Relaxed surfaces of HfLi2Cs2O4 (P42/mcm)

Miller indices refer to the conventional cell with roughly a = 5.4 Å, c = 11.4 Å. A slab's termination, or an adsorbate's site, needn't be the most stable one. Unless it was free, the lattice is the bulk crystal's, which may come from another functional.

A (001) slab (4 Cs, 2 Hf, 4 Li and 8 O atoms), relaxed in r2SCAN with the first 6 atoms held:
18
Lattice="5.3492 0 0 0 5.3492 0 0 0 28.3473" pbc="T T F"
O 1.169 1.169 12.194
O 4.18 4.18 12.194
Cs 3.899 1.45 14.174
Cs 1.45 3.899 14.174
O 1.169 1.169 16.153
O 4.18 4.18 16.153
Cs 3.339 3.339 8.789
O 4.08 1.108 10.213
O 1.108 4.08 10.213
Li 2.654 0.29 11.214
Li 0.29 2.654 11.214
Hf 5.329 5.329 11.163
Li 5.059 2.695 17.133
Li 2.695 5.059 17.133
Hf 0.021 0.021 17.185
O 4.241 1.269 18.135
O 1.269 4.241 18.135
Cs 2.01 2.01 19.559

A (001) slab (4 Cs, 2 Hf, 4 Li and 8 O atoms), relaxed in r2SCAN with the first 7 atoms held:
18
Lattice="5.3492 0 0 0 5.3492 0 0 0 26.3679" pbc="T T F"
Hf 0 0 11.182
Li 2.675 0 11.182
Li 0 2.675 11.182
O 1.169 1.169 12.194
O 4.18 4.18 12.194
Cs 3.899 1.45 14.174
Cs 1.45 3.899 14.174
Cs 1.438 1.438 8.423
Cs 3.912 3.912 8.423
O 4.214 1.135 10.023
O 1.135 4.214 10.023
O 1.101 1.101 15.694
O 4.248 4.248 15.694
Hf 0 0 16.859
O 4.225 1.124 17.986
O 1.124 4.225 17.986
Li 2.675 0 18.095
Li 0 2.675 18.095
